Relaxed surfaces of V2W3O12 (Pbcn)

Miller indices refer to the conventional cell with roughly a = 12.9 Å, b = 9.3 Å, c = 9.4 Å. A slab's termination, or an adsorbate's site, needn't be the most stable one. Unless it was free, the lattice is the bulk crystal's, which may come from another functional.

A (100) slab with CO added as an adsorbate (1 C, 49 O, 8 V and 12 W atoms, net moment 16 μB), relaxed in r2SCAN with the first 20 atoms held:
70
Lattice="9.3305 0 0 0.0003 9.4117 0 0 0 27.5572" pbc="T T F"
O 2.913 0.154 6.21
O 6.422 4.846 6.233
O 3.312 2.881 7.044
O 6.037 7.582 7.037
O 3.859 5.557 7.346
O 5.464 0.847 7.361
W 3.676 1.139 7.378
W 5.65 5.845 7.382
V 2.422 4.405 7.814
V 6.905 9.107 7.819
O 0.822 3.222 8.038
O 8.523 7.938 8.045
O 8.098 1.184 8.205
O 1.223 5.885 8.215
O 3.02 0.705 8.984
O 6.288 5.419 8.997
W 9.073 2.349 9.148
W 0.256 7.055 9.159
O 2.952 4.097 9.661
O 6.393 8.788 9.664
O 8.016 3.497 9.996
O 1.317 8.191 10.019
O 0.725 1.503 10.343
O 8.589 6.214 10.345
V 2.316 0.296 10.759
V 7.007 4.998 10.753
O 5.435 3.771 11.098
O 3.907 8.5 11.105
W 3.683 3.578 11.193
W 5.654 8.273 11.195
O 3.313 1.858 11.471
O 5.997 6.546 11.472
O 3.043 4.598 12.502
O 7.691 4.567 12.523
O 1.656 9.29 12.544
O 6.322 9.264 12.512
O 8.019 1.841 13.553
O 1.345 6.569 13.586
W 8.363 3.567 13.832
O 0.782 3.788 13.901
W 1.007 8.298 13.875
O 8.585 8.508 13.969
V 7.003 0.301 14.276
V 2.345 5.018 14.271
O 5.419 1.531 14.633
O 3.924 6.232 14.69
O 3.37 3.514 14.996
O 5.974 8.215 15.029
O 7.647 4.071 15.378
O 1.736 8.793 15.409
W 4.423 2.357 15.83
W 4.928 7.061 15.877
O 1.628 5.374 16.046
O 7.663 0.721 16.051
O 3.444 1.182 16.745
O 5.909 5.879 16.79
O 5.485 3.216 16.971
O 3.872 7.924 17.021
V 7.087 4.384 17.212
V 2.307 9.122 17.333
O 0.805 0.862 17.641
W 0.977 5.83 17.647
W 8.348 1.13 17.651
O 8.521 5.525 17.703
O 1.321 7.575 17.949
O 7.966 2.862 18.01
O 7.606 0.125 18.821
O 1.765 4.874 18.828
C 2.965 0.043 19.313
O 3.314 0.214 20.368

A (100) slab with H2O added as an adsorbate (2 H, 49 O, 8 V and 12 W atoms, net moment 16 μB), relaxed in r2SCAN with the first 20 atoms held:
71
Lattice="9.3305 0 0 0.0003 9.4117 0 0 0 27.5572" pbc="T T F"
O 2.913 0.154 6.21
O 6.422 4.846 6.233
O 3.312 2.881 7.044
O 6.037 7.582 7.037
O 3.859 5.557 7.346
O 5.464 0.847 7.361
W 3.676 1.139 7.378
W 5.65 5.845 7.382
V 2.422 4.405 7.814
V 6.905 9.107 7.819
O 0.822 3.222 8.038
O 8.523 7.938 8.045
O 8.098 1.184 8.205
O 1.223 5.885 8.215
O 3.02 0.705 8.984
O 6.288 5.419 8.997
W 9.073 2.349 9.148
W 0.256 7.055 9.159
O 2.952 4.097 9.661
O 6.393 8.788 9.664
O 8.02 3.497 10.004
O 1.321 8.192 10.009
O 0.729 1.502 10.338
O 8.592 6.216 10.351
V 2.319 0.296 10.747
V 7.01 4.999 10.763
O 5.434 3.776 11.103
O 3.904 8.498 11.102
W 3.684 3.572 11.191
W 5.654 8.281 11.198
O 3.321 1.849 11.466
O 6.003 6.557 11.478
O 3.033 4.571 12.511
O 7.669 4.576 12.548
O 1.623 9.283 12.515
O 6.308 9.29 12.509
O 1.323 6.555 13.541
O 7.992 1.859 13.606
W 0.977 8.279 13.831
W 8.34 3.59 13.874
O 0.763 3.796 13.929
O 8.56 8.5 13.945
V 6.981 0.311 14.283
V 2.333 5.01 14.268
O 5.39 1.525 14.672
O 3.913 6.226 14.663
O 3.338 3.505 15.039
O 5.955 8.216 15.005
O 7.65 4.1 15.422
O 1.731 8.781 15.36
W 4.399 2.353 15.872
W 4.911 7.061 15.853
O 1.63 5.44 16.031
O 7.649 0.68 16.078
O 3.432 1.175 16.809
O 5.894 5.895 16.777
O 5.465 3.221 16.999
O 3.85 7.924 16.993
V 2.238 9.101 17.201
V 7.045 4.416 17.317
O 0.801 0.848 17.663
W 8.339 1.119 17.667
O 8.563 5.521 17.715
W 1.006 5.84 17.655
O 7.975 2.849 18.022
O 1.355 7.588 17.992
O 1.838 4.866 18.796
O 7.605 0.139 18.866
H 5.325 4.746 19.3
O 6.287 4.678 19.287
H 6.515 3.907 19.818

A (100) slab (48 O, 8 V and 12 W atoms, net moment 16 μB), relaxed in r2SCAN with the first 20 atoms held:
68
Lattice="9.3305 0 0 0.0003 9.4117 0 0 0 27.5572" pbc="T T F"
O 2.913 0.154 6.21
O 6.422 4.846 6.233
O 3.312 2.881 7.044
O 6.037 7.582 7.037
O 3.859 5.557 7.346
O 5.464 0.847 7.361
W 3.676 1.139 7.378
W 5.65 5.845 7.382
V 2.422 4.405 7.814
V 6.905 9.107 7.819
O 0.822 3.222 8.038
O 8.523 7.938 8.045
O 8.098 1.184 8.205
O 1.223 5.885 8.215
O 3.02 0.705 8.984
O 6.288 5.419 8.997
W 9.073 2.349 9.148
W 0.256 7.055 9.159
O 2.952 4.097 9.661
O 6.393 8.788 9.664
O 8.016 3.497 9.997
O 1.321 8.192 10.01
O 0.728 1.503 10.341
O 8.59 6.217 10.349
V 2.319 0.297 10.75
V 7.008 4.999 10.755
O 5.433 3.775 11.102
O 3.905 8.498 11.102
W 3.682 3.575 11.194
W 5.654 8.277 11.198
O 3.318 1.852 11.469
O 6 6.551 11.475
O 3.04 4.575 12.518
O 7.693 4.568 12.525
O 1.63 9.278 12.52
O 6.309 9.272 12.519
O 7.994 1.848 13.578
O 1.343 6.555 13.565
W 8.35 3.573 13.846
W 0.99 8.279 13.845
O 0.77 3.781 13.925
O 8.572 8.492 13.957
V 6.985 0.297 14.293
V 2.344 5 14.286
O 5.395 1.51 14.689
O 3.925 6.213 14.701
O 3.346 3.494 15.045
O 5.978 8.198 15.031
O 7.63 4.096 15.384
O 1.742 8.792 15.372
W 4.411 2.349 15.888
W 4.922 7.056 15.887
O 1.617 5.414 16.044
O 7.675 0.708 16.062
O 3.445 1.181 16.834
O 5.897 5.889 16.827
O 5.492 3.224 16.995
O 3.859 7.934 17.005
V 7.091 4.404 17.228
V 2.244 9.112 17.218
O 0.803 0.856 17.664
W 8.344 1.141 17.663
O 8.528 5.553 17.708
W 0.986 5.846 17.659
O 7.975 2.88 18.005
O 1.363 7.588 17.99
O 7.594 0.15 18.836
O 1.769 4.86 18.813
